Relaxed structures: F-43m GaN(100) on Pnma BiF3(010)

6 cells of GaN(100) on 2 of BiF3(010), with [010] along [001]; the film is strained by +0.5% and −2.8% in the plane and +1.3% along its normal. The learned potential PET-MAD placed the film on the substrate, for up to three pairs of terminations. DFT then relaxed up to 6 Å on each side of the interface, with the rest of the substrate held and the rest of the film rigid, and the same atoms of each slab alone.

The interface (24 Bi, 72 F, 54 Ga and 54 N atoms), relaxed in r2SCAN+rVV10:
204
Lattice="4.3694 0 0 0 13.5612 0 0 0 56" pbc="T T F"
F 3.867 1.042 6.923
F 2.676 4.439 6.925
F 3.867 7.823 6.923
F 2.676 11.219 6.925
Bi 2.583 2.595 8.21
Bi 3.962 5.985 8.204
Bi 2.583 9.376 8.21
Bi 3.962 12.766 8.204
F 1.877 0.024 8.267
F 0.305 3.409 8.262
F 1.877 6.805 8.267
F 0.305 10.19 8.262
F 3.914 1.081 9.549
F 2.639 4.474 9.547
F 3.914 7.862 9.549
F 2.639 11.254 9.547
F 1.773 2.291 10.517
F 0.413 5.68 10.523
F 1.773 9.072 10.517
F 0.413 12.46 10.523
Bi 0.294 0.844 11.82
F 4.074 3.293 11.827
Bi 1.883 4.236 11.822
F 2.485 6.684 11.828
Bi 0.294 7.625 11.82
F 4.074 10.074 11.827
Bi 1.883 11.017 11.822
F 2.485 13.465 11.828
F 1.758 2.28 13.136
F 0.427 5.67 13.136
F 1.758 9.06 13.136
F 0.427 12.45 13.136
F 3.943 1.111 14.108
F 2.611 4.501 14.108
F 3.943 7.891 14.108
F 2.611 11.282 14.108
F 1.885 0.097 15.408
Bi 2.48 2.506 15.408
F 0.3 3.488 15.408
Bi 4.074 5.897 15.408
F 1.885 6.878 15.408
Bi 2.48 9.287 15.408
F 0.3 10.268 15.408
Bi 4.074 12.677 15.408
F 3.943 1.111 16.709
F 2.611 4.501 16.709
F 3.943 7.891 16.709
F 2.611 11.282 16.709
F 1.758 2.28 17.681
F 0.427 5.67 17.681
F 1.758 9.06 17.681
F 0.427 12.45 17.681
Bi 0.295 0.884 18.981
F 4.069 3.293 18.981
Bi 1.89 4.274 18.981
F 2.485 6.683 18.981
Bi 0.295 7.664 18.981
F 4.069 10.074 18.981
Bi 1.89 11.055 18.981
F 2.485 13.464 18.981
F 1.758 2.28 20.282
F 0.427 5.67 20.282
F 1.758 9.06 20.282
F 0.427 12.45 20.282
F 3.943 1.111 21.254
F 2.611 4.501 21.254
F 3.943 7.891 21.254
F 2.611 11.282 21.254
Bi 4.123 5.989 22.45
F 1.877 0.118 22.459
Bi 2.538 2.468 22.474
F 0.291 3.451 22.474
F 1.888 6.86 22.52
Bi 3.916 12.674 22.632
Bi 2.374 9.341 22.726
F 0.164 10.226 22.725
F 2.742 4.573 23.838
F 2.378 11.39 23.784
F 3.807 1.04 23.881
F 3.886 7.799 23.857
F 1.532 2.6 24.728
F 1.789 9.059 24.921
F 0.557 5.603 24.967
F 4.363 12.179 25.341
Bi 2.199 4.34 25.912
F 2.636 6.732 26.331
Bi 0.323 7.561 26.276
F 4.038 9.712 26.542
Bi 1.462 11.154 26.464
F 2.059 13.306 26.534
Bi 0.413 1.337 26.641
F 0.138 3.712 26.551
F 2.458 2.258 26.952
N 0.478 6.778 28.383
N 0.526 11.387 28.463
N 0.487 1.981 28.655
F 2.642 4.434 28.709
F 2.634 9.039 28.699
F 2.723 13.478 28.916
Ga 1.493 3.169 29.643
Ga 3.867 5.701 29.552
Ga 1.495 7.761 29.6
Ga 3.889 10.25 29.565
Ga 1.493 12.311 29.74
Ga 3.821 1.102 29.86
N 0.483 4.46 30.709
N 2.68 6.716 30.725
N 0.487 8.993 30.721
N 2.704 11.22 30.789
N 2.649 2.214 30.871
N 0.501 13.464 30.92
Ga 3.767 3.373 31.925
Ga 1.59 5.583 31.871
Ga 3.761 7.862 31.873
Ga 1.595 10.079 31.897
Ga 1.587 1.062 32.004
Ga 3.752 12.33 31.983
N 0.49 6.719 33.017
N 2.677 8.959 33.044
N 0.477 2.225 33.076
N 2.667 4.484 33.051
N 0.506 11.198 33.071
N 2.68 13.484 33.104
Ga 3.771 1.073 34.207
Ga 1.589 3.34 34.197
Ga 3.774 5.601 34.183
Ga 1.577 7.838 34.18
Ga 3.762 10.09 34.194
Ga 1.572 12.35 34.206
N 2.674 2.195 35.329
N 0.489 4.455 35.329
N 2.674 6.716 35.329
N 0.489 8.976 35.329
N 2.674 11.236 35.329
N 0.489 13.496 35.329
Ga 1.582 1.065 36.468
Ga 3.766 3.325 36.468
Ga 1.582 5.585 36.468
Ga 3.766 7.846 36.468
Ga 1.582 10.106 36.468
Ga 3.766 12.366 36.468
N 0.489 2.195 37.608
N 2.674 4.455 37.608
N 0.489 6.716 37.608
N 2.674 8.976 37.608
N 0.489 11.236 37.608
N 2.674 13.496 37.608
Ga 3.766 1.065 38.747
Ga 1.582 3.325 38.747
Ga 3.766 5.585 38.747
Ga 1.582 7.846 38.747
Ga 3.766 10.106 38.747
Ga 1.582 12.366 38.747
N 2.674 2.195 39.886
N 0.489 4.455 39.886
N 2.674 6.716 39.886
N 0.489 8.976 39.886
N 2.674 11.236 39.886
N 0.489 13.496 39.886
Ga 1.582 1.065 41.025
Ga 3.766 3.325 41.025
Ga 1.582 5.585 41.025
Ga 3.766 7.846 41.025
Ga 1.582 10.106 41.025
Ga 3.766 12.366 41.025
N 0.489 2.195 42.164
N 2.674 4.455 42.164
N 0.489 6.716 42.164
N 2.674 8.976 42.164
N 0.489 11.236 42.164
N 2.674 13.496 42.164
Ga 3.766 1.065 43.304
Ga 1.582 3.325 43.304
Ga 3.766 5.585 43.304
Ga 1.582 7.846 43.304
Ga 3.766 10.106 43.304
Ga 1.582 12.366 43.304
N 2.674 2.195 44.439
N 2.674 6.715 44.439
N 2.674 11.236 44.439
N 0.49 4.455 44.451
N 0.49 8.976 44.451
N 0.49 13.496 44.451
Ga 1.591 1.077 45.573
Ga 3.757 3.314 45.571
Ga 1.591 5.597 45.573
Ga 3.757 7.835 45.571
Ga 1.591 10.117 45.573
Ga 3.757 12.355 45.571
N 0.486 2.196 46.732
N 2.672 4.451 46.71
N 0.486 6.716 46.732
N 2.672 8.972 46.71
N 0.486 11.237 46.732
N 2.672 13.492 46.71
Ga 3.937 0.88 47.843
Ga 1.405 3.501 47.848
Ga 3.937 5.4 47.843
Ga 1.405 8.021 47.848
Ga 3.937 9.921 47.843
Ga 1.405 12.542 47.848
N 0.524 4.49 49.068
N 0.524 9.01 49.068
N 0.524 13.531 49.068

The strained slab of F-43m GaN(100) alone (54 Ga and 54 N atoms), relaxed in r2SCAN+rVV10:
108
Lattice="4.3694 0 0 0 13.5612 0 0 0 34.56" pbc="T T F"
N 0.356 2.322 6.969
N 0.363 6.833 6.968
N 0.362 11.354 6.968
Ga 3.934 1.253 8.179
Ga 1.403 3.15 8.174
Ga 3.933 5.772 8.178
Ga 1.402 7.668 8.174
Ga 3.933 10.292 8.178
Ga 1.402 12.189 8.174
N 2.652 2.196 9.324
N 0.485 4.472 9.3
N 2.652 6.717 9.324
N 0.484 8.992 9.3
N 2.652 11.237 9.324
N 0.485 13.513 9.3
Ga 3.741 3.348 10.439
Ga 3.741 7.868 10.439
Ga 3.741 12.389 10.439
Ga 1.571 1.069 10.457
Ga 1.571 5.589 10.457
Ga 1.571 10.109 10.457
N 0.468 2.211 11.584
N 2.659 4.465 11.59
N 0.468 6.731 11.584
N 2.659 8.986 11.589
N 0.468 11.252 11.583
N 2.659 13.506 11.589
Ga 3.75 1.083 12.718
Ga 1.56 3.335 12.718
Ga 3.75 5.603 12.718
Ga 1.56 7.856 12.718
Ga 3.75 10.123 12.718
Ga 1.56 12.376 12.718
N 2.654 2.209 13.854
N 0.469 4.469 13.854
N 2.654 6.729 13.854
N 0.469 8.989 13.854
N 2.654 11.249 13.854
N 0.469 13.51 13.854
Ga 1.562 1.079 14.993
Ga 3.746 3.339 14.993
Ga 1.562 5.599 14.993
Ga 3.746 7.859 14.993
Ga 1.562 10.119 14.993
Ga 3.746 12.38 14.993
N 0.469 2.209 16.132
N 2.654 4.469 16.132
N 0.469 6.729 16.132
N 2.654 8.989 16.132
N 0.469 11.249 16.132
N 2.654 13.51 16.132
Ga 3.746 1.079 17.271
Ga 1.562 3.339 17.271
Ga 3.746 5.599 17.271
Ga 1.562 7.859 17.271
Ga 3.746 10.119 17.271
Ga 1.562 12.38 17.271
N 2.654 2.209 18.411
N 0.469 4.469 18.411
N 2.654 6.729 18.411
N 0.469 8.989 18.411
N 2.654 11.249 18.411
N 0.469 13.51 18.411
Ga 1.562 1.079 19.55
Ga 3.746 3.339 19.55
Ga 1.562 5.599 19.55
Ga 3.746 7.859 19.55
Ga 1.562 10.119 19.55
Ga 3.746 12.38 19.55
N 0.469 2.209 20.689
N 2.654 4.469 20.689
N 0.469 6.729 20.689
N 2.654 8.989 20.689
N 0.469 11.249 20.689
N 2.654 13.51 20.689
Ga 3.746 1.079 21.828
Ga 1.562 3.339 21.828
Ga 3.746 5.599 21.828
Ga 1.562 7.859 21.828
Ga 3.746 10.119 21.828
Ga 1.562 12.38 21.828
N 2.654 2.208 22.964
N 0.47 4.469 22.975
N 2.654 6.729 22.964
N 0.47 8.989 22.975
N 2.654 11.249 22.964
N 0.47 13.51 22.975
Ga 1.571 1.09 24.098
Ga 3.737 3.328 24.095
Ga 1.571 5.611 24.098
Ga 3.737 7.848 24.095
Ga 1.571 10.131 24.098
Ga 3.737 12.369 24.095
N 2.652 4.465 25.235
N 2.652 8.985 25.235
N 2.652 13.506 25.235
N 0.466 2.209 25.257
N 0.466 6.73 25.257
N 0.466 11.25 25.257
Ga 3.917 0.894 26.367
Ga 1.385 3.515 26.373
Ga 3.917 5.414 26.367
Ga 1.385 8.035 26.373
Ga 3.917 9.934 26.367
Ga 1.385 12.556 26.373
N 0.504 4.504 27.593
N 0.504 9.024 27.593
N 0.504 13.544 27.593
